Relaxed structures from a DFT study of a Si dangling bond (backed by three Si, a model of the Pb1 centre) near the interface of SiO2 on Si(001)

They can include metastable forms and reference structures, such as a clean host or a free molecule. Learned potentials proposed many of the starting structures, and made any amorphous part.

A periodic cell (H5O86Si166, charge -1), relaxed in r2SCAN:
257
Lattice="12.1738 0 0 0 12.1738 0 -0.3008 0.1299 29.8115" pbc="T T T"
O 0.976 8.327 0.015
O 5.994 6.075 0.112
O 3.825 1.39 0.229
Si 9.219 11.205 0.161
Si 2.475 8.945 0.417
Si 6.93 10.517 0.395
O 10.322 10.054 0.501
Si 2.281 0.917 0.553
Si 11.731 7.687 0.644
Si 5.323 1.874 0.727
Si 11.915 3.906 0.744
Si 4.511 5.551 0.65
Si 7.468 6.663 0.7
Si 9.564 3.273 0.896
O 9.834 0.277 1.015
Si 2.343 10.976 1.694
Si 3.542 7.34 1.835
Si 7.197 8.69 1.884
Si 10.872 9.429 1.927
Si 6.167 12.168 1.883
Si 1.126 2.429 1.957
Si 8.427 4.977 2.03
Si 12.11 5.871 1.991
Si 4.848 3.721 2.069
Si 9.644 1.37 2.212
Si 4.213 11.564 3.135
Si 5.367 8.023 3.226
Si 0.508 10.413 3.15
Si 2.938 3.138 3.315
Si 1.779 6.64 3.261
Si 9.014 9.075 3.336
Si 7.783 0.683 3.435
Si 11.575 1.771 3.439
Si 6.662 4.287 3.414
Si 10.256 5.552 3.394
Si 1.129 8.55 4.539
Si 3.566 1.213 4.557
Si 6.01 6.189 4.635
Si 4.763 9.803 4.624
Si 10.885 3.671 4.692
Si 2.379 4.915 4.723
Si 8.446 10.959 4.663
Si -0.041 12.105 4.719
Si 7.223 2.483 4.793
Si 9.664 7.343 4.769
Si 1.792 0.607 6.01
Si 5.345 1.838 6.021
Si 0.532 4.301 6.045
Si 4.219 5.532 6.035
Si 11.534 7.964 6.025
Si 2.94 9.156 5.967
Si 6.604 10.368 6.012
Si 10.265 11.551 6.043
Si 9.075 3.075 6.087
Si 7.814 6.732 6.065
Si 9.68 1.225 7.398
Si 1.154 2.45 7.367
Si 4.787 3.678 7.383
Si 8.441 4.904 7.422
Si -0.059 6.13 7.395
Si 3.576 7.354 7.376
Si 7.213 8.559 7.411
Si 10.888 9.754 7.418
Si 2.366 10.964 7.379
Si 5.993 12.194 7.379
Si 7.831 0.636 8.736
Si 11.504 1.854 8.745
Si 2.966 3.077 8.741
Si 4.179 11.572 8.749
Si 6.61 4.27 8.763
Si 10.282 5.523 8.755
Si 1.766 6.721 8.752
Si 5.397 7.937 8.769
Si 9.051 9.143 8.774
Si 0.539 10.392 8.759
Si -0.066 0.051 10.121
Si 3.569 1.244 10.095
Si 7.241 2.455 10.118
Si 10.907 3.69 10.11
Si 2.383 4.896 10.118
Si 5.995 6.091 10.137
Si 9.648 7.305 10.142
Si 1.132 8.546 10.096
Si 4.792 9.764 10.12
Si 8.443 10.995 10.105
Si 2.956 9.135 11.449
Si 1.754 0.659 11.488
Si 5.399 1.842 11.452
Si 9.071 3.1 11.472
Si 0.576 4.275 11.479
Si 4.179 5.492 11.527
Si 7.823 6.677 11.513
Si 11.489 7.926 11.466
Si 6.618 10.393 11.467
Si 10.267 11.624 11.462
Si 9.688 1.295 12.829
Si -0.026 6.099 12.819
Si 7.196 8.546 12.796
Si 10.841 9.766 12.777
Si 2.34 10.959 12.777
Si 6.003 12.22 12.836
Si 1.194 2.481 12.9
Si 4.816 3.634 12.858
Si 8.454 4.862 12.925
Si 3.539 7.345 12.862
Si 8.998 9.195 14.129
Si 0.508 10.323 14.102
Si 4.148 11.549 14.143
Si 7.837 0.745 14.17
Si 11.504 1.9 14.223
Si 10.364 5.508 14.198
Si 5.381 7.977 14.176
Si 3.059 3.009 14.296
Si 6.587 4.223 14.289
Si 1.744 6.694 14.261
Si 9.729 7.399 15.449
Si 8.377 11.063 15.448
Si -0.091 12.152 15.434
Si 5.986 6.162 15.502
Si 3.599 1.099 15.641
Si 2.514 4.888 15.614
Si 1.059 8.543 15.573
Si 4.782 9.78 15.565
Si 10.932 3.709 15.652
Si 7.16 2.39 15.759
Si 7.952 6.589 16.666
Si 10.288 11.436 16.735
Si 1.784 0.103 16.824
Si 2.839 9.352 16.835
Si 6.45 10.925 16.792
Si 8.898 3.552 16.904
Si 0.694 4.319 16.942
Si 11.259 8.46 16.903
Si 5.548 1.047 17.012
Si 4.316 5.572 17.031
O 8.3 5.063 17.151
O 10.74 9.955 17.275
O 2.33 10.82 17.343
O 0.412 5.778 17.611
H 4.806 4.35 17.738
H 10.042 0.148 17.905
O 7.854 7.621 17.929
O 1.277 0.765 18.225
O 1.055 3.352 18.213
O 3.077 8.424 18.182
O 6.898 10.159 18.191
O 9.236 3.1 18.445
O 11.356 7.84 18.414
Si 4.153 7.299 18.67
Si 7.039 8.676 18.833
Si 11.721 6.339 18.854
O 10.381 5.462 18.997
O 5.546 8.077 18.985
Si 1.598 2.095 19.068
Si 4.623 1.347 19.216
O 3.211 2.192 19.26
Si 9.68 4.145 19.613
O 4.343 12.021 19.815
O 3.723 6.712 20.147
O 5.644 2.133 20.204
O 0.431 6.314 20.186
O 7.849 8.816 20.221
O 0.803 1.981 20.474
O 10.775 3.412 20.509
O 8.413 4.64 20.457
H 2.144 11.017 20.593
O 6.078 5.718 20.809
O 8.023 1.477 21.101
H 2.418 7.947 21.104
O 8.731 11.149 21.14
Si 3.475 11.392 21.061
O 10.608 0.872 21.166
Si 11.551 2.2 21.209
Si 4.713 6.354 21.405
Si 6.569 2.029 21.528
Si 7.278 4.927 21.547
Si 8.134 9.701 21.548
Si 9.126 0.44 21.678
Si 0.545 6.931 21.674
O 4.216 10.095 21.68
O 1.726 8.028 21.768
O 6.737 3.518 22.139
O 11.324 7.641 22.052
O 3.364 0.352 22.214
O 5.076 7.702 22.204
O 4.008 5.241 22.335
O 6.73 9.828 22.324
O 9.207 9.031 22.531
O 5.879 1.067 22.644
Si 5.243 9.262 22.598
O 11.79 2.662 22.739
O 0.784 5.666 22.653
O 7.781 5.845 22.783
Si 4.354 1.132 23.222
O 3.92 2.683 23.173
O 9.966 4.566 23.215
Si 10.407 8.232 23.232
O 9.038 0.519 23.293
Si 3.884 4.228 23.595
Si 11 3.51 23.872
Si 8.959 5.65 23.881
O 9.755 7.032 24.113
Si 1.082 5.3 24.192
O 11.316 9.142 24.22
O 4.984 9.433 24.192
O 2.456 4.481 24.292
O 11.327 0.249 24.455
Si 9.866 0.92 24.618
O 4.266 0.45 24.691
O 5.051 4.511 24.686
O 10.098 2.515 24.762
O -0.094 4.329 24.755
O 1.16 6.664 25.035
O 1.721 11.994 24.968
O 4.808 7.052 25.113
O 8.393 5.114 25.284
Si 5.444 8.502 25.448
O 7.07 8.485 25.58
Si 0.243 12.161 25.609
Si 11.192 9.378 25.833
Si 3.108 12.273 25.774
O 9.122 0.418 25.931
Si 4.951 5.629 25.86
O 9.598 9.421 26.066
O -0.23 10.752 26.293
Si 1.136 7.38 26.485
O 2.278 8.525 26.494
O 0.337 1.32 26.566
O 11.879 8.136 26.634
Si 8.081 9.262 26.6
O 2.93 1.396 26.736
O 6.285 5.771 26.746
O 3.33 11 26.735
Si 7.747 5.081 26.765
O 3.678 5.261 26.762
O 7.463 10.75 26.758
O 4.83 8.96 26.875
O 7.428 3.566 27.195
Si 8.28 12.077 27.202
Si 3.343 9.474 27.266
Si 1.578 1.928 27.468
O 1.767 3.551 27.616
O 1.395 6.211 27.596
O 7.273 1.052 27.703
Si 2.49 5.01 27.822
O 8.735 5.864 27.781
O 8.193 8.453 27.987
Si 7.285 2.506 28.403
O 9.275 11.698 28.405
Si 8.744 7.157 28.804
O 3.011 9.365 28.842
O 1.29 1.209 28.889
H -0.152 4.275 29.148
O 5.904 2.582 29.258
O 8.572 2.798 29.333
O 3.18 5.16 29.278
O 10.283 7.416 29.32

A periodic cell (H5O86Si166, net moment 1 μB), relaxed in r2SCAN:
257
Lattice="12.1738 0 0 0 12.1738 0 -0.3008 0.1299 29.8115" pbc="T T T"
O 0.976 8.331 0
O 5.98 6.07 0.1
Si 9.4 11.275 0.12
O 3.811 1.403 0.211
Si 2.469 8.958 0.404
Si 2.262 0.934 0.54
O 10.452 10.103 0.47
Si 4.49 5.558 0.639
Si 11.737 7.681 0.632
Si 5.29 1.935 0.695
Si 11.915 3.918 0.731
Si 7.467 6.618 0.669
Si 7.18 10.59 0.687
Si 9.566 3.298 0.894
O 9.942 0.336 1.003
Si 2.328 10.99 1.68
Si 3.526 7.348 1.823
Si 6.113 0.088 1.914
Si 7.208 8.59 1.924
Si 10.921 9.439 1.92
Si 1.12 2.444 1.951
Si 8.421 4.976 2.04
Si 12.111 5.875 1.985
Si 4.828 3.745 2.074
Si 9.68 1.409 2.217
Si 4.178 11.567 3.145
Si 5.331 8.019 3.239
Si 0.523 10.425 3.166
Si 2.925 3.15 3.317
Si 1.773 6.649 3.261
Si 9.047 9.105 3.322
Si 7.816 0.695 3.422
Si 6.65 4.292 3.413
Si 10.257 5.565 3.39
Si 11.591 1.798 3.458
Si 1.133 8.558 4.546
Si 3.553 1.229 4.562
Si 6.001 6.19 4.642
Si 4.759 9.813 4.63
Si 10.884 3.692 4.701
Si 2.372 4.927 4.726
Si 8.445 10.969 4.663
Si -0.043 12.118 4.724
Si 7.216 2.488 4.786
Si 9.662 7.355 4.76
Si 1.786 0.618 6.02
Si 5.341 1.843 6.02
Si 4.209 5.539 6.041
Si 11.53 7.982 6.023
Si 2.937 9.165 5.975
Si 6.601 10.378 6.012
Si 10.263 11.565 6.046
Si 9.071 3.082 6.082
Si 0.529 4.318 6.053
Si 7.809 6.747 6.059
Si 9.673 1.237 7.4
Si 1.148 2.464 7.371
Si 4.783 3.685 7.382
Si 8.433 4.914 7.416
Si -0.068 6.147 7.397
Si 3.572 7.363 7.382
Si 7.21 8.569 7.411
Si 10.882 9.766 7.421
Si 2.362 10.975 7.384
Si 5.99 12.204 7.381
Si 7.826 0.647 8.737
Si 11.498 1.866 8.747
Si 2.962 3.088 8.742
Si 6.604 4.282 8.761
Si 10.274 5.532 8.753
Si 1.758 6.737 8.753
Si 5.393 7.949 8.771
Si 9.046 9.154 8.776
Si 0.534 10.404 8.761
Si 4.176 11.582 8.751
Si -0.072 0.062 10.122
Si 3.565 1.255 10.096
Si 7.235 2.468 10.118
Si 10.9 3.702 10.11
Si 2.376 4.908 10.116
Si 5.989 6.103 10.137
Si 9.639 7.314 10.141
Si 1.126 8.559 10.098
Si 4.788 9.775 10.122
Si 8.437 11.007 10.106
Si 2.95 9.147 11.45
Si 1.749 0.67 11.488
Si 5.394 1.855 11.452
Si 9.064 3.112 11.472
Si 0.569 4.286 11.477
Si 4.172 5.504 11.526
Si 7.816 6.688 11.514
Si 11.481 7.936 11.464
Si 6.612 10.405 11.469
Si 10.26 11.635 11.462
Si 5.997 0.059 12.836
Si 9.681 1.307 12.829
Si -0.032 6.111 12.818
Si 7.189 8.557 12.796
Si 10.832 9.776 12.776
Si 2.334 10.97 12.777
Si 1.188 2.493 12.898
Si 4.809 3.647 12.857
Si 8.447 4.874 12.925
Si 3.533 7.357 12.862
Si 8.991 9.206 14.13
Si 0.501 10.334 14.099
Si 4.142 11.561 14.142
Si 7.83 0.757 14.169
Si 11.497 1.912 14.22
Si 10.357 5.521 14.195
Si 5.374 7.988 14.177
Si 3.052 3.021 14.295
Si 6.58 4.234 14.289
Si 1.737 6.705 14.26
Si 9.721 7.41 15.448
Si 8.369 11.075 15.447
Si -0.099 12.163 15.428
Si 5.978 6.173 15.502
Si 3.591 1.111 15.639
Si 10.925 3.722 15.647
Si 2.506 4.899 15.613
Si 1.051 8.555 15.57
Si 4.775 9.792 15.563
Si 7.153 2.401 15.759
Si 7.945 6.599 16.666
Si 10.28 11.449 16.733
Si 1.774 0.114 16.82
Si 2.83 9.364 16.833
Si 6.443 10.936 16.792
Si 8.893 3.562 16.901
Si 0.684 4.333 16.939
Si 11.251 8.473 16.901
Si 5.54 1.059 17.011
Si 4.306 5.582 17.03
O 8.294 5.073 17.147
O 10.734 9.969 17.27
O 2.323 10.833 17.338
O 0.406 5.794 17.608
H 4.797 4.358 17.734
H 10.035 0.164 17.9
O 7.846 7.632 17.926
O 1.26 0.777 18.217
O 1.039 3.364 18.209
O 3.066 8.434 18.178
O 6.89 10.169 18.189
O 9.24 3.11 18.439
O 11.349 7.855 18.411
Si 4.141 7.311 18.668
Si 7.029 8.685 18.83
Si 11.716 6.354 18.852
O 10.377 5.477 18.997
O 5.535 8.087 18.978
Si 1.583 2.106 19.061
Si 4.609 1.361 19.211
O 3.195 2.201 19.249
Si 9.673 4.159 19.608
O 4.335 12.034 19.81
O 3.711 6.727 20.146
O 5.62 2.155 20.202
O 0.427 6.335 20.185
O 7.832 8.821 20.222
O 8.398 4.652 20.441
O 0.788 1.993 20.468
O 10.762 3.431 20.517
H 2.137 11.019 20.584
O 6.064 5.729 20.804
O 10.59 0.883 21.143
O 8 1.483 21.075
H 2.41 7.967 21.11
O 8.717 11.156 21.128
Si 3.465 11.403 21.053
Si 11.536 2.208 21.2
Si 4.701 6.367 21.402
Si 6.553 2.043 21.518
Si 7.268 4.937 21.534
Si 8.123 9.71 21.543
Si 9.108 0.453 21.65
Si 0.542 6.94 21.675
O 4.21 10.112 21.683
O 1.727 8.03 21.786
O 6.732 3.529 22.134
O 11.324 7.653 22.063
O 3.346 0.366 22.204
O 5.065 7.714 22.207
O 3.997 5.256 22.337
O 6.724 9.837 22.331
O 9.2 9.044 22.526
O 5.863 1.083 22.638
O 0.772 5.668 22.65
Si 5.236 9.273 22.596
O 11.772 2.651 22.738
O 7.777 5.857 22.768
Si 4.337 1.146 23.209
O 3.901 2.696 23.172
O 9.964 4.577 23.208
Si 10.395 8.244 23.231
O 9.017 0.545 23.266
Si 3.872 4.241 23.593
Si 10.991 3.514 23.866
Si 8.953 5.66 23.864
O 9.741 7.045 24.113
Si 1.068 5.306 24.188
O 11.289 9.157 24.232
O 4.976 9.442 24.195
O 2.45 4.501 24.302
O 11.283 0.24 24.468
Si 9.832 0.938 24.597
O 4.243 0.46 24.68
O 5.041 4.519 24.687
O 10.083 2.525 24.762
O -0.101 4.326 24.752
O 1.133 6.671 25.034
O 1.69 12.007 24.958
O 4.808 7.061 25.131
O 8.38 5.119 25.265
Si 5.433 8.517 25.451
O 7.06 8.509 25.6
Si 0.215 12.168 25.607
Si 11.177 9.389 25.842
Si 3.081 12.285 25.755
O 9.039 0.44 25.891
Si 4.944 5.63 25.863
O 9.583 9.446 26.1
O -0.242 10.761 26.307
Si 1.113 7.383 26.482
O 2.258 8.528 26.503
O 0.309 1.33 26.563
O 11.859 8.144 26.643
Si 8.069 9.27 26.625
O 2.906 1.402 26.728
Si 7.746 5.077 26.743
O 3.304 11.012 26.722
O 3.672 5.269 26.771
O 6.279 5.753 26.756
O 4.817 8.983 26.879
O 7.445 10.75 26.852
O 7.453 3.553 27.179
Si 8.27 12.099 27.195
Si 3.321 9.487 27.252
Si 1.554 1.937 27.454
O 1.749 3.558 27.613
O 1.378 6.216 27.596
O 7.262 1.04 27.765
Si 2.473 5.016 27.814
O 8.737 5.865 27.761
O 8.173 8.458 28.016
Si 7.279 2.523 28.403
O 9.333 11.751 28.363
Si 8.744 7.145 28.789
O 3.022 9.394 28.843
O 1.268 1.22 28.882
H -0.156 4.288 29.134
O 5.885 2.627 29.238
O 3.157 5.16 29.278
O 10.273 7.421 29.322
O 8.554 2.806 29.351

A periodic cell (H5O86Si166, charge +1), relaxed in r2SCAN:
257
Lattice="12.1738 0 0 0 12.1738 0 -0.3008 0.1299 29.8115" pbc="T T T"
O 5.979 6.07 0.098
Si 9.517 11.312 0.116
O 3.827 1.386 0.218
Si 2.472 8.957 0.391
O 10.538 10.118 0.441
Si 2.266 0.932 0.534
Si 4.484 5.557 0.628
Si 7.48 6.583 0.642
Si 11.747 7.668 0.62
Si 5.286 1.972 0.676
Si 11.923 3.915 0.716
Si 9.574 3.3 0.881
O 10.043 0.352 1.018
Si 7.344 10.629 0.955
Si 2.327 10.988 1.67
Si 3.519 7.343 1.814
Si 6.079 0.11 1.93
Si 1.128 2.446 1.943
Si 7.19 8.532 1.939
Si 10.963 9.441 1.908
Si 8.422 4.963 2.038
Si 12.117 5.868 1.977
Si 4.82 3.755 2.078
Si 9.723 1.431 2.222
Si 0.539 10.43 3.174
Si 4.156 11.56 3.16
Si 2.921 3.151 3.318
Si 1.771 6.648 3.259
Si 5.304 8.008 3.254
Si 9.071 9.15 3.302
Si 7.866 0.684 3.419
Si 6.648 4.294 3.409
Si 10.259 5.566 3.377
Si 11.616 1.818 3.475
Si 1.137 8.558 4.545
Si 3.545 1.233 4.568
Si 5.995 6.183 4.649
Si 4.756 9.812 4.638
Si 10.888 3.705 4.707
Si 2.369 4.929 4.726
Si 9.649 7.354 4.741
Si 8.452 10.972 4.685
Si -0.041 12.123 4.727
Si 7.203 2.484 4.773
Si 1.784 0.618 6.028
Si 5.337 1.836 6.019
Si 4.202 5.537 6.046
Si 11.521 7.994 6.009
Si 2.934 9.164 5.984
Si 6.597 10.376 6.018
Si 9.072 3.074 6.07
Si 0.53 4.325 6.059
Si 7.802 6.753 6.054
Si 10.274 11.571 6.059
Si 9.672 1.241 7.405
Si 1.145 2.467 7.375
Si 4.783 3.683 7.381
Si 8.427 4.912 7.404
Si 12.095 6.153 7.392
Si 3.571 7.363 7.387
Si 7.209 8.569 7.416
Si 10.882 9.765 7.425
Si 2.362 10.975 7.389
Si 5.991 12.204 7.385
Si 7.825 0.648 8.741
Si 2.961 3.087 8.743
Si 10.268 5.529 8.747
Si 11.497 1.87 8.751
Si 6.602 4.284 8.759
Si 1.75 6.743 8.751
Si 5.391 7.949 8.775
Si 9.045 9.155 8.779
Si 0.534 10.403 8.765
Si 4.176 11.582 8.755
Si -0.075 0.063 10.123
Si 3.564 1.256 10.098
Si 7.234 2.471 10.118
Si 10.897 3.704 10.112
Si 2.37 4.909 10.112
Si 5.987 6.103 10.139
Si 9.633 7.312 10.139
Si 1.123 8.559 10.103
Si 4.787 9.775 10.125
Si 8.436 11.007 10.108
Si 1.747 0.67 11.487
Si 5.393 1.857 11.453
Si 9.062 3.113 11.473
Si 0.567 4.287 11.477
Si 4.167 5.505 11.524
Si 7.814 6.687 11.516
Si 11.476 7.932 11.463
Si 2.949 9.147 11.452
Si 6.611 10.406 11.471
Si 10.259 11.636 11.464
Si 5.995 0.06 12.836
Si 9.679 1.307 12.829
Si -0.034 6.11 12.819
Si 7.186 8.558 12.798
Si 10.828 9.774 12.775
Si 2.332 10.971 12.777
Si 1.186 2.493 12.898
Si 4.805 3.648 12.856
Si 8.444 4.873 12.927
Si 3.531 7.356 12.864
Si 8.988 9.206 14.131
Si 0.498 10.331 14.097
Si 4.14 11.562 14.141
Si 7.828 0.757 14.17
Si 11.496 1.913 14.219
Si 10.355 5.52 14.196
Si 5.372 7.987 14.177
Si 3.049 3.02 14.294
Si 6.577 4.235 14.289
Si 1.735 6.704 14.261
Si 9.719 7.41 15.447
Si 8.367 11.075 15.447
Si -0.102 12.161 15.424
Si 5.975 6.172 15.503
Si 3.589 1.111 15.638
Si 10.924 3.721 15.647
Si 2.504 4.898 15.613
Si 1.048 8.555 15.57
Si 4.773 9.792 15.562
Si 7.15 2.401 15.759
Si 7.943 6.598 16.666
Si 10.278 11.45 16.732
Si 1.771 0.114 16.817
Si 2.828 9.364 16.831
Si 6.441 10.936 16.792
Si 8.892 3.56 16.9
Si 0.682 4.334 16.942
Si 11.248 8.472 16.902
Si 5.538 1.058 17.01
Si 4.303 5.579 17.031
O 8.293 5.071 17.143
O 10.732 9.969 17.266
O 2.321 10.833 17.333
O 0.406 5.797 17.606
H 4.794 4.353 17.729
H 10.035 0.167 17.898
O 7.845 7.631 17.924
O 1.252 0.779 18.21
O 1.034 3.365 18.209
O 3.062 8.432 18.173
O 6.888 10.168 18.186
O 9.241 3.107 18.436
O 11.345 7.854 18.41
Si 4.137 7.309 18.667
Si 7.025 8.683 18.828
Si 11.716 6.354 18.852
O 10.38 5.472 18.994
O 5.531 8.085 18.971
Si 1.578 2.104 19.06
Si 4.604 1.36 19.211
O 3.19 2.198 19.244
Si 9.673 4.156 19.606
O 4.334 12.032 19.805
O 3.707 6.727 20.145
O 5.614 2.158 20.198
O 0.426 6.339 20.185
O 7.825 8.817 20.222
O 8.395 4.65 20.434
O 0.785 1.987 20.467
O 10.759 3.427 20.518
H 2.136 11.012 20.575
O 6.059 5.729 20.799
Si 3.462 11.399 21.047
O 10.585 0.878 21.141
O 7.996 1.485 21.069
H 2.406 7.975 21.112
O 8.708 11.155 21.122
Si 11.532 2.202 21.198
Si 4.697 6.366 21.4
Si 6.55 2.045 21.513
Si 7.264 4.937 21.525
Si 8.119 9.708 21.54
Si 9.101 0.451 21.643
Si 0.543 6.939 21.677
O 4.209 10.11 21.68
O 1.732 8.024 21.797
O 6.729 3.531 22.13
O 11.327 7.655 22.068
O 3.341 0.363 22.198
O 5.063 7.71 22.208
O 3.995 5.255 22.337
O 6.723 9.833 22.335
O 9.199 9.046 22.523
O 5.859 1.086 22.635
O 0.768 5.663 22.649
Si 5.234 9.271 22.591
O 11.766 2.64 22.739
O 7.778 5.859 22.757
Si 4.332 1.145 23.2
O 3.891 2.693 23.173
O 9.968 4.577 23.203
Si 10.392 8.245 23.228
O 9.007 0.543 23.261
Si 3.868 4.239 23.589
Si 8.955 5.661 23.849
Si 10.989 3.51 23.861
O 9.737 7.046 24.113
Si 1.065 5.3 24.185
O 11.278 9.16 24.239
O 4.974 9.441 24.193
O 2.451 4.505 24.309
O 11.264 0.232 24.48
Si 9.818 0.939 24.589
O 4.238 0.455 24.673
O 5.038 4.512 24.687
O 10.075 2.525 24.762
O -0.101 4.317 24.751
O 1.121 6.666 25.036
O 1.679 12.009 24.955
O 4.817 7.058 25.135
O 8.378 5.117 25.251
Si 5.431 8.519 25.446
O 7.059 8.516 25.609
Si 0.206 12.166 25.608
Si 3.074 12.284 25.743
Si 11.174 9.391 25.845
O 9.009 0.445 25.884
Si 4.946 5.624 25.859
O 9.58 9.458 26.122
O -0.244 10.759 26.317
Si 1.104 7.38 26.48
O 2.25 8.525 26.506
O 0.302 1.327 26.568
O 11.851 8.143 26.65
Si 8.066 9.27 26.633
O 2.904 1.402 26.721
Si 7.751 5.071 26.725
O 3.295 11.014 26.717
O 3.674 5.273 26.774
O 6.279 5.734 26.76
O 4.814 8.985 26.876
O 7.437 10.744 26.9
O 7.478 3.545 27.174
Si 3.316 9.489 27.241
Si 8.257 12.106 27.19
Si 1.553 1.938 27.443
O 1.746 3.557 27.611
O 1.374 6.216 27.6
O 8.742 5.863 27.746
O 7.245 1.031 27.786
Si 2.469 5.016 27.804
O 8.166 8.461 28.03
Si 7.284 2.524 28.396
O 9.334 11.778 28.361
Si 8.753 7.14 28.77
O 3.031 9.4 28.84
O 1.278 1.224 28.88
H -0.151 4.286 29.12
O 5.888 2.651 29.231
O 3.153 5.152 29.276
O 10.272 7.419 29.32
O 8.555 2.78 29.358
O 0.68 8.456 29.804
